Relaxed crystal structures

Cu2GaO2(BO3) (P21/c), relaxed in r2SCAN+U:
{"group": "P2_1/c", "cell": {"a": 3.022, "b": 11.994, "c": 9.56, "beta": 96.4}, "sites": [["Cu", "2a", 0, 0, 0], ["Cu", "2d", 0.5, 0, 0.5], ["Cu", "4e", 0.0559, 0.2217, 0.4869], ["Ga", "4e", 0.4429, 0.6197, 0.268], ["B", "4e", 0.4609, 0.632, 0.7384], ["O", "4e", 0.0167, 0.1454, 0.0991], ["O", "4e", 0.1029, 0.0893, 0.3669], ["O", "4e", 0.3756, 0.7328, 0.6737], ["O", "4e", 0.4688, 0.5364, 0.6587], ["O", "4e", 0.457, 0.1298, 0.6182]]}

Cu2GaO2(BO3) (P21/c), relaxed in r2SCANh:
{"group": "P2_1/c", "cell": {"a": 3.016, "b": 11.95, "c": 9.557, "beta": 96.88}, "sites": [["Cu", "2a", 0, 0, 0], ["Cu", "2d", 0.5, 0, 0.5], ["Cu", "4e", 0.0607, 0.2218, 0.4861], ["Ga", "4e", 0.4373, 0.62, 0.2686], ["B", "4e", 0.4606, 0.6314, 0.7386], ["O", "4e", 0.019, 0.1457, 0.0984], ["O", "4e", 0.1116, 0.09, 0.366], ["O", "4e", 0.365, 0.7323, 0.6749], ["O", "4e", 0.4689, 0.5362, 0.6584], ["O", "4e", 0.448, 0.1288, 0.6184]]}
